Relaxed point defects in SrAl2O4 (P63)

Each is one defect in a periodic cell, named by the atoms that it adds and removes. Nearby atoms may have rearranged, and its site needn't be the most stable one. Unless it was free, the lattice is the bulk crystal's, which may come from another functional.

Y in place of one Sr atom (Al36O72Sr17Y, charge +1), relaxed in HSE06:
126
Lattice="8.9048 0 -8.4006 -4.4524 7.7118 -8.4006 4.4524 7.7118 8.4006" pbc="T T T"
Sr 4.426 7.728 -16.735
Sr 4.482 7.604 -12.594
Al 7.568 2.607 -10.904
Al -1.524 7.557 -10.85
Al 7.38 7.564 -10.905
O 2.85 8.646 -10.911
Al 3.133 10.383 -10.853
Al 7.251 12.942 -10.853
Al 2.857 5.253 -10.85
O 5.986 8.624 -10.764
O 4.477 5.923 -10.712
O 6.065 3.467 -10.577
O -0.048 8.451 -10.498
O 7.314 11.219 -10.5
Al 5.824 5.1 -9.966
Al 1.55 7.885 -10.007
O 1.669 6.141 -9.927
O 7.25 6.112 -9.936
Al 6.039 10.153 -9.919
O 4.445 10.865 -9.806
Sr 8.905 5.14 -8.387
O 1.74 8.478 -8.36
O 5.33 4.888 -8.3
Sr 0.001 5.14 -8.331
Sr 4.482 7.725 -8.334
O 6.528 9.71 -8.282
Sr 4.453 12.851 -8.246
Al 1.576 7.86 -6.725
Al 5.792 5.116 -6.64
Al 6.059 10.115 -6.64
O 1.609 4.163 -6.483
O 2.939 6.764 -6.544
O -2.876 6.875 -6.545
O 0.042 7.021 -6.484
O 4.428 9.487 -6.475
O 7.379 14.515 -6.474
O 8.883 1.785 -6.39
O 6.011 6.838 -6.389
O 6.065 11.863 -6.408
O 2.79 11.95 -6.408
O 7.357 4.304 -6.34
O 8.955 6.9 -6.339
Al 2.888 5.176 -5.808
Al -1.474 7.624 -5.809
Al 3.063 10.329 -5.773
Al 7.332 12.911 -5.774
Al 7.539 2.646 -5.699
O 4.475 4.433 -5.719
Al 7.428 7.57 -5.698
O 1.66 9.286 -5.708
O -1.624 9.37 -5.719
O 8.937 12.218 -5.709
O 6.141 1.626 -5.621
O 7.242 9.292 -5.619
Y 8.906 5.139 -4.705
Sr 0 5.141 -4.487
Sr 4.454 12.851 -4.391
O 2.392 5.537 -4.162
O -1.539 7.013 -4.164
Sr 4.347 7.739 -4.193
O 8.092 3.173 -4.085
O 11.016 5.416 -4.084
O 7.611 6.829 -4.084
O 3.566 10.589 -4.115
O 6.857 13.214 -4.116
Sr 4.422 2.549 -4.022
Sr 0.032 10.265 -4.023
Sr 8.903 10.319 -4.023
Al 2.863 5.249 -2.503
Al 7.427 7.518 -2.452
O 6.066 8.632 -2.51
O -0.007 13.564 -2.512
O 4.478 5.927 -2.363
O 11.8 8.582 -2.366
Al 3.123 10.322 -2.449
O 1.539 0.913 -2.313
O 2.893 8.584 -2.31
O 2.869 3.518 -2.177
O -0.029 8.435 -2.178
O 6.062 3.479 -2.101
O 8.889 8.433 -2.101
O 1.61 11.152 -2.098
O 7.346 11.239 -2.097
Al 1.576 2.492 -1.566
Al 1.505 7.829 -1.565
Al 6.056 10.139 -1.607
Al 1.302 12.82 -1.607
O -0.013 3.22 -1.535
Al 5.776 5.116 -1.519
O 1.671 6.089 -1.533
Al 10.45 7.863 -1.519
O 4.487 10.908 -1.528
O 2.753 13.794 -1.529
O 7.19 6.141 -1.404
O 10.631 6.126 -1.404
Sr 4.456 2.549 -0.163
Sr 0.017 10.294 -0.163
Sr 8.887 10.289 -0.162
O 6.474 9.676 0.04
O 0.693 12.69 0.04
O 2.007 2.169 0.1
O 5.148 4.914 0.119
Sr 4.451 7.679 0.067
O 1.57 8.363 0.101
O 10.589 8.508 0.117
Al 6.021 10.126 1.676
Al 1.309 12.858 1.675
Al 1.579 2.456 1.76
Al 5.731 5.117 1.76
Al 1.535 7.849 1.761
Al 10.472 7.901 1.759
O 6.002 6.844 1.926
O 4.389 9.495 1.856
O 2.803 11.949 1.916
O 2.917 6.799 2.013
O 8.955 7.031 1.99
O 1.5 4.217 2.06
Al 7.415 7.603 2.627
Al 3.04 10.335 2.592
Al 2.843 5.204 2.703
O 1.602 9.332 2.681
O 7.211 9.34 2.694
O 4.427 4.504 2.781
Sr 4.531 7.788 4.206
O 3.599 10.584 4.237
O 7.391 7.038 4.285

Y in place of one Sr atom (Al36O72Sr17Y, atomic moments summing to 0.4 μB), relaxed in HSE06:
126
Lattice="8.9048 0 -8.4006 -4.4524 7.7118 -8.4006 4.4524 7.7118 8.4006" pbc="T T T"
Sr 4.462 7.663 -12.602
Al 7.575 2.622 -10.898
Al 2.861 5.256 -10.87
Al -1.529 7.557 -10.868
Al 7.39 7.552 -10.9
O 2.827 8.649 -10.921
O 6.001 8.615 -10.775
Al 3.148 10.392 -10.847
Al 7.238 12.954 -10.844
O 4.481 5.928 -10.749
O 6.066 3.474 -10.576
O -0.058 8.453 -10.504
O 7.293 11.222 -10.499
Al 5.815 5.109 -9.97
Al 1.54 7.883 -10.017
O 1.674 6.139 -9.939
O 7.252 6.105 -9.922
Al 6.041 10.133 -9.908
O 4.409 10.711 -9.679
Sr 4.464 7.769 -8.351
O 1.722 8.463 -8.365
Sr 8.848 15.398 -8.35
O 5.285 4.898 -8.314
Sr 0.004 5.141 -8.341
Sr 8.905 5.141 -8.324
O 6.564 9.685 -8.279
Sr 4.455 12.854 -8.347
Al 5.781 5.122 -6.658
Al 1.566 7.862 -6.724
Al 6.063 10.114 -6.652
O 1.607 4.173 -6.481
O 2.933 6.777 -6.534
O 6.016 6.848 -6.454
O -2.883 6.861 -6.535
O 0.037 7.012 -6.484
O 4.432 9.485 -6.471
O 7.378 14.519 -6.47
O 8.875 1.777 -6.431
O 2.795 11.948 -6.435
O 6.066 11.866 -6.442
O 7.32 4.29 -6.347
O 8.967 6.935 -6.316
Al 2.883 5.189 -5.803
Al -1.48 7.608 -5.804
Al 3.058 10.328 -5.789
Al 7.332 12.905 -5.791
Al 7.543 2.646 -5.716
O 4.469 4.454 -5.715
Al 7.42 7.567 -5.714
O 1.64 9.303 -5.728
O -1.633 9.35 -5.715
O 8.932 12.194 -5.727
O 6.145 1.614 -5.613
O 7.23 9.294 -5.613
Y 8.905 5.148 -4.565
Sr 0.004 5.142 -4.481
Sr 4.451 12.848 -4.458
O 2.381 5.528 -4.156
O -1.524 7 -4.159
Sr 4.413 7.724 -4.189
O 8.122 3.094 -4.096
O 11.077 5.499 -4.094
O 7.486 6.835 -4.095
O 3.557 10.597 -4.13
O 6.844 13.195 -4.133
Sr 4.445 2.562 -4.025
Sr 0.014 10.281 -4.025
Sr 8.903 10.295 -4.027
Al 2.847 5.244 -2.495
O 6.078 8.651 -2.51
Al 3.127 10.314 -2.464
O 0.007 13.542 -2.517
O 4.46 5.918 -2.363
Al 7.424 7.495 -2.443
O 11.802 8.6 -2.372
O 1.531 0.912 -2.34
O 2.9 8.575 -2.331
O 2.863 3.512 -2.172
O -0.021 8.432 -2.181
O 6.072 3.495 -2.097
O 8.898 8.409 -2.104
O 1.615 11.14 -2.101
O 7.356 11.246 -2.104
Al 1.572 2.479 -1.565
Al 1.515 7.829 -1.567
Al 6.062 10.151 -1.612
Al 1.313 12.81 -1.614
O -0.009 3.227 -1.519
Al 5.755 5.121 -1.502
O 1.655 6.086 -1.527
Al 10.467 7.874 -1.507
O 4.485 10.909 -1.538
O 2.758 13.796 -1.54
O 10.796 6.176 -1.266
O 7.065 6.252 -1.267
Sr 4.45 2.538 -0.162
Sr 0.024 10.295 -0.166
Sr 8.884 10.296 -0.169
Sr 4.506 7.672 0.049
O 6.475 9.705 0.04
O 0.718 12.679 0.037
O 2.014 2.129 0.094
O 5.108 4.888 0.128
O 1.58 8.38 0.094
O 10.591 8.554 0.122
Al 10.47 7.906 1.75
Al 6.03 10.137 1.681
Al 1.314 12.845 1.678
Al 1.578 2.442 1.753
Al 5.732 5.113 1.753
Al 1.547 7.855 1.755
O 6.003 6.842 1.927
O 4.405 9.496 1.864
O 2.816 11.948 1.919
O 2.93 6.795 1.962
O 8.954 7.03 1.961
O 1.532 4.191 2.064
Al 7.421 7.608 2.612
Al 3.058 10.336 2.599
Al 2.846 5.21 2.686
O 1.626 9.333 2.686
O 7.236 9.348 2.679
O 4.439 4.517 2.792
Sr 4.492 7.74 4.204
O 3.604 10.604 4.244
O 7.408 7.038 4.269

Y in place of one Sr atom (Al36O72Sr17Y, charge -1), relaxed in HSE06:
126
Lattice="8.9048 0 -8.4006 -4.4524 7.7118 -8.4006 4.4524 7.7118 8.4006" pbc="T T T"
Sr 4.459 7.793 -12.495
Al 7.566 2.61 -10.925
Al 7.442 7.527 -10.908
Al 7.207 12.915 -10.856
Al 2.889 5.323 -10.837
O 2.868 8.675 -10.828
Al 3.144 10.513 -10.808
O 6.068 8.59 -10.728
O 6.065 3.487 -10.631
O 4.51 5.981 -10.636
O -0.082 8.425 -10.511
O 7.295 11.205 -10.441
Al 5.871 5.104 -9.958
O 7.337 6.058 -9.972
Al 1.528 7.937 -9.996
O 1.679 6.185 -9.918
Al 6.069 10.096 -9.847
O 4.428 10.586 -9.566
Sr 4.383 7.879 -8.403
Sr 8.865 15.42 -8.365
O 5.489 4.812 -8.28
Sr 8.926 5.135 -8.299
Sr -0.014 5.196 -8.335
O 1.666 8.501 -8.328
O 6.612 9.657 -8.227
Al 1.546 7.868 -6.704
O 8.846 1.779 -6.567
Al 5.792 5.111 -6.595
O -2.88 6.847 -6.573
O 2.909 6.764 -6.583
Al 6.066 10.121 -6.626
O 0.027 7.009 -6.46
O 4.431 9.49 -6.453
O 7.377 14.501 -6.512
O 1.564 4.169 -6.45
O 2.777 11.937 -6.37
O 6.062 11.869 -6.396
O 5.988 6.834 -6.342
O 8.935 6.922 -6.343
O 7.314 4.291 -6.143
O 4.417 4.401 -5.78
Al 2.861 5.192 -5.816
Al -1.504 7.597 -5.809
Al 7.346 12.916 -5.782
Al 7.572 2.587 -5.699
Al 7.432 7.579 -5.687
O -1.691 9.334 -5.709
O 1.664 9.266 -5.653
Al 3.061 10.32 -5.748
O 8.93 12.171 -5.747
O 6.148 1.586 -5.632
O 7.231 9.306 -5.595
Sr 0.014 5.134 -4.45
Y 8.722 5.068 -4.4
Sr 4.484 12.835 -4.444
O 2.405 5.573 -4.162
O -1.536 6.99 -4.168
Sr 4.415 7.736 -4.195
O 8.289 2.846 -4.098
O 10.948 5.314 -4.077
O 3.581 10.59 -4.102
O 6.901 13.244 -4.115
Sr 4.43 2.525 -4.032
O 7.572 6.953 -4.035
Sr -0.017 10.266 -4.031
Sr 8.884 10.303 -4.023
O 6.055 8.793 -2.582
O -0.039 13.515 -2.558
Al 2.914 5.238 -2.51
Al 2.905 15.255 -2.482
O 1.509 0.899 -2.399
O 4.547 5.869 -2.409
Al 7.379 7.626 -2.404
O 11.779 8.585 -2.402
Al 3.136 10.326 -2.44
O 2.957 8.584 -2.261
O 2.821 3.501 -2.232
O 0.04 8.395 -2.218
O 5.898 3.297 -2.095
O 8.884 8.503 -2.084
O 1.6 11.13 -2.11
O 7.371 11.316 -2.074
Al 5.993 5.081 -1.663
Al 1.557 2.458 -1.605
Al 6.048 10.246 -1.617
Al 1.272 12.798 -1.633
O -0.027 3.2 -1.525
O 1.74 6.067 -1.499
Al 1.562 7.808 -1.543
Al 10.434 7.883 -1.532
O 4.477 11.011 -1.546
O 2.705 13.797 -1.54
O 10.634 6.148 -1.401
O 6.92 6.571 -1.099
Sr 4.438 2.611 -0.224
Sr 4.695 7.547 -0.074
Sr 0.049 10.272 -0.126
Sr 8.89 10.304 -0.143
O 2.023 2.063 0.039
Sr 8.786 5.135 0.025
O 6.461 9.757 0.021
O 0.678 12.677 0.019
O 5.272 4.878 0.052
O 1.54 8.348 0.114
O 10.591 8.523 0.103
Al 1.568 2.419 1.685
Al 5.71 5.076 1.735
Al 10.466 7.878 1.729
Al 6.003 10.132 1.671
Al 1.299 12.838 1.655
Al 1.535 7.829 1.775
O 4.393 9.467 1.849
O 1.523 4.161 1.939
O 8.944 7.014 1.945
O 2.797 11.932 1.884
O 5.968 6.802 1.982
O 2.903 6.777 2.07
Al 7.41 7.574 2.606
O 7.207 9.314 2.649
Al 3.05 10.323 2.573
O 4.372 4.464 2.726
Al 2.76 5.157 2.695
O 1.612 9.328 2.685
Sr 4.482 7.749 4.119
O 3.613 10.588 4.219
O 7.436 7.011 4.263

La in place of one Sr atom (Al36LaO72Sr17, charge -1), loosely relaxed in r2SCAN:
126
Lattice="8.9048 0 -8.4006 -4.4524 7.7118 -8.4006 4.4524 7.7118 8.4006" pbc="T T T"
Sr 4.415 7.711 -12.603
Al 7.361 7.542 -10.879
Al 3.08 10.314 -10.883
Al 7.355 12.957 -10.888
Al 2.87 5.295 -10.84
Al -1.6 7.55 -10.778
O 5.991 8.636 -10.751
O 6.032 3.538 -10.695
O 4.477 5.996 -10.67
O 2.855 8.575 -10.732
O 7.347 11.205 -10.699
Al 7.563 2.599 -10.636
O -0.069 8.4 -10.59
Al 6.032 10.233 -10.026
O 4.452 10.983 -10.02
Al 5.798 5.103 -9.943
O 1.644 6.09 -9.858
Al 1.473 7.834 -9.946
O 7.271 6.098 -9.848
Sr 8.876 0.118 -8.357
Sr 4.431 7.706 -8.411
O 6.497 9.92 -8.371
O 5.221 4.89 -8.298
La 8.897 4.9 -8.289
O 1.568 8.466 -8.313
Sr 0 5.072 -8.167
Al 5.764 5.159 -6.654
Al 1.558 7.859 -6.669
Al 6.054 10.186 -6.701
O -2.832 6.824 -6.597
O 2.937 6.777 -6.558
O 5.99 6.901 -6.592
O 4.436 9.514 -6.573
O 8.92 6.954 -6.519
O 7.33 14.545 -6.536
O 0.085 6.944 -6.386
O 2.818 11.963 -6.365
O 8.992 1.71 -6.28
O 1.598 4.153 -6.314
O 7.332 4.388 -6.331
O 6.035 11.916 -6.346
O 6.039 1.7 -5.975
Al 7.526 2.651 -5.915
O -1.506 9.306 -5.892
Al -1.453 7.542 -5.798
Al 7.409 7.579 -5.835
O 7.28 9.33 -5.781
Al 3.126 10.338 -5.767
Al 2.856 5.235 -5.732
O 1.722 9.292 -5.672
Al 7.295 12.98 -5.735
O 4.477 4.556 -5.621
O 8.898 12.293 -5.64
O 7.842 2.876 -4.17
Sr -0.057 4.958 -4.235
Sr 8.916 5.119 -4.209
O 7.275 6.974 -4.193
Sr 4.472 7.709 -4.243
Sr 4.425 12.889 -4.202
Sr 4.586 2.569 -4.085
O 2.35 5.656 -4.105
O -1.589 6.983 -4.134
Sr 0.059 10.232 -4.087
Sr 8.944 10.297 -4.095
O 3.722 10.54 -4.127
O 6.847 13.387 -4.085
Al 2.904 5.268 -2.498
Al 7.355 7.562 -2.545
Al 3.164 10.276 -2.487
O 4.512 5.956 -2.358
O 8.888 8.41 -2.37
O 2.887 8.541 -2.41
O 3.021 3.52 -2.253
O 5.995 8.645 -2.329
O -0.023 8.383 -2.188
O 1.659 11.175 -2.238
O 7.323 11.262 -2.191
O 0.033 13.635 -2.161
O 1.508 0.949 -2.115
O 6.042 3.446 -2.085
O 11.779 8.518 -2.057
O 0.202 3.598 -2.011
Al 1.623 2.631 -1.664
Al 5.823 5.112 -1.568
O 10.46 5.957 -1.646
O 7.267 6.105 -1.562
Al 10.3 7.701 -1.593
Al 1.533 7.79 -1.604
Al 6.074 10.207 -1.538
O 4.455 10.893 -1.468
Al 1.403 12.764 -1.5
O 1.703 6.04 -1.445
O 2.82 13.797 -1.415
Sr 0.01 10.201 -0.178
Sr 9.045 10.231 -0.175
Sr 4.42 2.614 -0.138
Sr 4.468 7.721 0.011
O 1.667 8.438 0.01
O 1.867 2.6 0.076
O 5.25 4.919 0.076
O 9.901 7.938 0.089
O 6.576 9.85 0.111
O 0.943 12.386 0.141
Sr 8.902 5.264 0.183
Al 1.535 7.827 1.64
Al 5.771 5.121 1.733
Al 1.616 2.49 1.809
O 2.911 6.751 1.773
Al 10.315 7.803 1.768
Al 6.065 10.131 1.765
Al 1.353 12.795 1.783
O 6.039 6.85 1.852
O 4.418 9.511 1.851
O 1.523 4.207 2.224
O 2.839 11.933 2.205
O 8.928 6.934 2.407
O 1.586 9.293 2.587
O 4.442 4.445 2.664
Al 2.888 5.253 2.652
Al 3.057 10.242 2.684
Al 7.33 7.564 2.782
O 7.206 9.309 2.818
O 2.522 5.741 4.281
O 7.064 6.947 4.402
Sr 4.385 7.767 4.379
O 3.517 10.237 4.368

La in place of one Sr atom (Al72LaO144Sr35, charge +1), loosely relaxed in r2SCAN:
252
Lattice="13.3572 7.7118 0 0 15.4236 0 0 0 16.8012" pbc="T T T"
Sr 4.453 7.711 0.013
Sr 8.905 15.423 0.005
O 2.028 1.951 0.078
O 5.274 4.869 0.083
O 1.582 8.419 0.083
O 10.655 8.491 0.079
O 6.502 9.842 0.083
O 9.726 12.58 0.075
O 0.676 12.689 0.079
O 6.036 16.133 0.074
O 10.954 17.551 0.075
Sr 4.493 12.86 0.152
Sr 13.33 12.883 0.152
Sr 8.891 20.525 0.152
Al 1.573 2.418 1.709
Al 5.776 5.116 1.738
Al 1.544 7.862 1.739
Al 10.476 7.864 1.71
Al 6.037 10.155 1.738
Al 10.226 12.822 1.733
Al 1.308 12.85 1.71
Al 5.993 15.579 1.733
Al 10.495 17.866 1.733
O 13.287 9.458 1.762
O 1.548 14.609 1.76
O 11.879 22.2 1.761
O 1.584 4.158 1.933
O 2.926 6.784 1.88
O 6.02 6.852 1.878
O 8.964 7.004 1.934
O 4.413 9.497 1.879
O 2.81 11.972 1.935
O 7.368 14.492 1.855
O 10.481 14.556 1.854
O 8.867 17.217 1.857
O 7.287 4.26 2.061
O 0.048 6.981 2.062
O 6.023 11.891 2.06
O 11.729 11.945 2.053
O 4.482 14.717 2.051
O 10.504 19.606 2.051
Al 2.853 5.193 2.608
Al 7.432 7.585 2.607
Al 11.994 10.303 2.621
Al 3.072 10.354 2.608
Al 7.323 12.931 2.644
Al 2.926 15.308 2.619
Al 11.854 15.298 2.644
Al 7.538 18.038 2.645
Al 11.794 20.657 2.621
O 2.748 1.621 2.728
O 4.447 4.469 2.68
O 1.648 9.337 2.68
O 7.262 9.327 2.679
O 10.578 9.281 2.729
O 0.03 12.231 2.729
O 8.908 12.189 2.697
O 6.102 17.037 2.697
O 11.704 17.042 2.697
Sr 13.327 12.839 4.074
Sr 4.455 12.884 4.073
Sr 8.93 20.545 4.073
Sr 4.453 7.71 4.175
O 12.651 10.462 4.239
O 2.736 14.661 4.238
Sr 8.905 15.423 4.235
O 11.327 21.144 4.239
Sr 0.001 0 4.251
Sr 4.447 2.587 4.347
O 2.367 5.516 4.259
O 7.392 7.001 4.258
Sr 0.017 10.277 4.348
Sr 8.892 10.269 4.348
O 3.598 10.613 4.258
O 6.871 13.328 4.29
O 11.734 14.709 4.29
O 8.108 18.231 4.291
Al 2.864 5.25 5.914
Al 7.377 7.565 5.913
Al 3.116 10.316 5.913
Al 12.064 10.295 5.891
Al 7.329 12.979 5.943
Al 2.884 15.25 5.89
Al 11.808 15.28 5.943
Al 7.577 18.009 5.943
Al 11.766 20.722 5.891
O 4.488 5.917 6.015
O 2.88 8.576 6.013
O 5.988 8.639 6.015
O 1.522 0.915 6.074
O 11.802 8.571 6.073
O 10.564 11.193 6.121
O 0.033 13.646 6.072
O 8.948 13.645 6.096
O 4.411 16.101 6.122
O 7.343 16.274 6.096
O 10.423 16.35 6.096
O 11.739 18.975 6.123
O 7.33 11.239 6.237
O 13.315 16.151 6.237
O 6.068 18.878 6.237
O 2.891 3.517 6.26
O 8.865 8.454 6.258
O 1.601 11.16 6.258
Al 1.586 2.483 6.843
Al 5.816 5.105 6.814
Al 1.514 7.833 6.814
Al 10.412 7.842 6.842
Al 6.027 10.194 6.815
Al 1.359 12.806 6.84
Al 10.298 12.793 6.813
Al 5.931 15.531 6.814
Al 10.485 17.944 6.814
O 0.005 3.238 6.87
O 1.663 6.089 6.878
O 7.251 6.106 6.877
O 10.55 6.096 6.87
O 4.442 10.935 6.879
O 2.804 13.797 6.867
O 6.107 13.79 6.9
O 11.718 13.816 6.899
O 8.889 18.662 6.901
Sr 4.443 2.598 8.237
Sr 0.029 10.275 8.237
Sr 8.885 10.259 8.236
Sr 4.453 7.711 8.423
Sr 0 15.422 8.422
Sr 8.905 15.423 8.378
O 2.042 2.086 8.491
O 5.243 4.922 8.464
Sr 0.004 5.133 8.537
Sr 8.908 5.148 8.537
O 1.644 8.422 8.463
O 10.527 8.436 8.49
O 6.473 9.789 8.464
O 9.769 12.524 8.461
O 0.789 12.609 8.49
Sr 4.444 12.851 8.536
O 5.964 16.125 8.462
O 10.983 17.619 8.462
Al 1.585 2.431 10.144
Al 5.775 5.126 10.118
Al 1.554 7.859 10.118
Al 10.458 7.867 10.143
Al 6.03 10.148 10.119
Al 1.315 12.833 10.142
Al 10.242 12.813 10.118
Al 5.977 15.57 10.118
Al 10.496 17.885 10.118
O 7.37 14.501 10.234
O 10.471 14.554 10.233
O 8.874 17.212 10.235
O 2.933 6.785 10.297
O 6.015 6.857 10.297
O 4.411 9.489 10.297
O 13.318 9.485 10.291
O 1.557 14.568 10.29
O 11.84 22.213 10.291
O 1.586 4.176 10.41
O 7.282 4.251 10.4
O 0.043 6.992 10.401
O 8.947 6.996 10.411
O 6.034 11.89 10.401
O 2.826 11.961 10.41
O 11.75 11.963 10.467
O 4.487 14.69 10.468
O 10.479 19.616 10.468
Al 2.877 5.201 11.036
Al 7.414 7.601 11.037
Al 3.067 10.33 11.036
Al 7.327 12.93 11.004
Al 11.853 15.302 11.003
Al 7.536 18.036 11.004
O 2.772 1.612 11.146
O 4.467 4.469 11.084
O 1.639 9.319 11.084
O 7.251 9.343 11.086
O 10.573 9.305 11.145
Al 11.996 10.325 11.065
O 0.012 12.214 11.144
O 8.912 12.19 11.073
Al 2.944 15.294 11.066
O 6.103 17.033 11.075
O 11.701 17.045 11.074
Al 11.775 20.648 11.066
Sr 4.464 12.849 12.409
Sr 13.356 12.863 12.409
Sr 8.897 20.557 12.408
Sr 0 -0.001 12.556
Sr 4.452 7.711 12.609
Sr 8.904 15.423 12.594
O 2.405 5.536 12.69
O 7.359 7.023 12.691
Sr 0 10.258 12.742
Sr 8.884 10.294 12.742
O 12.588 10.537 12.709
O 3.594 10.571 12.69
O 6.868 13.3 12.656
O 2.832 14.675 12.71
O 11.762 14.719 12.655
Sr 4.472 18.004 12.742
O 8.087 18.25 12.656
O 11.297 21.054 12.71
Al 7.319 12.986 14.314
Al 11.809 15.267 14.313
Al 7.587 18.016 14.313
Al 2.863 5.257 14.35
Al 7.372 7.562 14.351
Al 3.122 10.314 14.35
Al 12.046 10.299 14.351
Al 2.896 15.263 14.352
Al 11.772 20.705 14.352
O 1.479 0.886 14.507
O 4.486 5.922 14.475
O 11.847 8.548 14.506
O 2.885 8.576 14.473
O 5.985 8.636 14.473
O 8.945 13.635 14.46
O 0.029 13.698 14.51
O 7.335 16.283 14.457
O 10.434 16.352 14.458
O 7.324 11.248 14.632
O 10.529 11.151 14.626
O 13.31 16.141 14.632
O 4.392 16.151 14.628
O 6.08 18.879 14.63
O 11.792 18.966 14.63
O 2.872 3.519 14.696
O 8.872 8.438 14.696
O 1.612 11.175 14.696
Al 5.825 5.091 15.237
Al 1.498 7.832 15.237
Al 6.035 10.209 15.237
Al 10.273 12.794 15.223
Al 5.944 15.552 15.223
Al 10.497 17.922 15.224
Al 1.584 2.471 15.253
O 1.654 6.089 15.306
O 7.255 6.099 15.308
Al 10.424 7.846 15.253
O 4.446 10.945 15.307
Al 1.35 12.814 15.254
O 6.101 13.809 15.271
O 11.704 13.801 15.271
O 8.908 18.657 15.273
O 13.343 10.882 15.382
O 2.754 13.848 15.382
O 10.618 21.537 15.383
Sr 8.908 10.281 16.654
Sr 4.451 17.991 16.654
Sr 13.355 17.994 16.656
La -0.001 0.001 16.769

La in place of one Sr atom (Al36LaO72Sr17, charge +1), relaxed in HSE06:
126
Lattice="8.9048 0 -8.4006 -4.4524 7.7118 -8.4006 4.4524 7.7118 8.4006" pbc="T T T"
La 4.454 7.713 -16.79
Sr 4.453 7.711 -12.499
Al 7.587 2.6 -10.864
Al 2.854 5.281 -10.897
Al 7.357 7.544 -10.896
Al -1.543 7.555 -10.865
Al 3.147 10.311 -10.899
Al 7.312 12.982 -10.866
O 4.479 5.922 -10.73
O 2.886 8.583 -10.734
O 5.989 8.631 -10.731
O 6.07 3.445 -10.57
O -0.052 8.445 -10.571
O 7.339 11.246 -10.57
Al 5.813 5.087 -9.971
Al 1.498 7.846 -9.972
Al 6.044 10.203 -9.971
O 1.645 6.103 -9.933
O 7.249 6.086 -9.932
O 4.461 10.946 -9.93
O 5.265 4.872 -8.32
Sr 0.036 5.147 -8.264
Sr 8.883 5.172 -8.263
Sr 4.454 7.713 -8.343
O 1.59 8.429 -8.321
O 6.504 9.833 -8.321
Sr 4.439 12.82 -8.264
Al 5.775 5.109 -6.666
Al 1.538 7.87 -6.667
Al 6.047 10.158 -6.666
O 8.845 1.752 -6.625
O -2.905 6.89 -6.626
O 7.421 14.497 -6.624
O 2.91 6.785 -6.52
O 6.03 6.84 -6.524
O 4.422 9.511 -6.519
O 1.582 4.183 -6.373
O 7.279 4.225 -6.376
O 0.021 7.011 -6.377
O 8.946 6.99 -6.371
O 6.063 11.901 -6.378
O 2.834 11.964 -6.374
Al 7.536 2.592 -5.781
Al 2.871 5.214 -5.753
Al -1.523 7.603 -5.781
Al 7.407 7.591 -5.753
Al 3.081 10.332 -5.753
Al 7.347 12.943 -5.781
O 6.123 1.571 -5.674
O 4.461 4.485 -5.692
O -1.701 9.337 -5.675
O 1.653 9.321 -5.694
O 7.247 9.333 -5.693
O 8.938 12.231 -5.671
Sr 8.887 5.133 -4.405
Sr -0.001 5.162 -4.405
Sr 4.472 12.842 -4.409
O 8.156 2.79 -4.155
O -1.658 6.971 -4.154
O 6.866 13.378 -4.154
Sr 4.454 2.577 -4.057
O 2.39 5.563 -4.103
O 7.34 6.999 -4.104
Sr 4.452 7.711 -4.146
Sr 0.007 10.281 -4.056
Sr 8.901 10.279 -4.054
O 3.625 10.573 -4.103
Al 2.86 5.261 -2.449
Al 7.371 7.559 -2.45
Al 3.125 10.317 -2.45
O 1.492 0.889 -2.305
O 4.483 5.918 -2.324
O 2.883 8.583 -2.326
O 5.989 8.635 -2.326
O 11.843 8.562 -2.302
O 0.02 13.687 -2.299
O 6.096 3.476 -2.219
O -0.038 8.409 -2.214
O 7.299 11.253 -2.216
O 2.861 3.518 -2.131
O 8.881 8.43 -2.136
O 1.616 11.19 -2.134
Al 1.577 2.472 -1.557
Al 5.824 5.093 -1.566
Al 1.499 7.835 -1.564
Al 10.428 7.841 -1.558
Al 6.034 10.208 -1.565
Al 1.352 12.823 -1.556
O 1.668 6.095 -1.475
O 7.246 6.111 -1.475
O 10.606 6.107 -1.451
O 4.443 10.932 -1.474
O -0.016 3.179 -1.442
O 2.76 13.851 -1.442
Sr 4.453 2.555 -0.194
Sr -0.014 10.288 -0.195
Sr 8.917 10.289 -0.196
Sr 4.454 7.713 0.028
O 2.018 1.983 0.083
O 5.263 4.845 0.079
O 1.568 8.446 0.08
O 10.622 8.465 0.082
O 6.528 9.844 0.08
O 0.714 12.679 0.084
Al 1.58 2.436 1.721
Al 5.773 5.109 1.731
Al 1.539 7.871 1.732
Al 10.46 7.862 1.722
Al 6.048 10.156 1.732
Al 1.32 12.839 1.723
O 2.919 6.79 1.872
O 6.021 6.844 1.87
O 4.422 9.503 1.875
O 1.592 4.17 1.979
O 8.954 7.003 1.987
O 2.818 11.963 1.984
Al 2.865 5.216 2.631
Al 7.41 7.583 2.633
Al 3.087 10.337 2.635
O 4.458 4.499 2.718
O 1.67 9.315 2.721
O 7.234 9.321 2.72
Sr 4.451 7.711 4.172
O 2.378 5.572 4.283
O 7.34 6.981 4.286
O 3.642 10.58 4.287
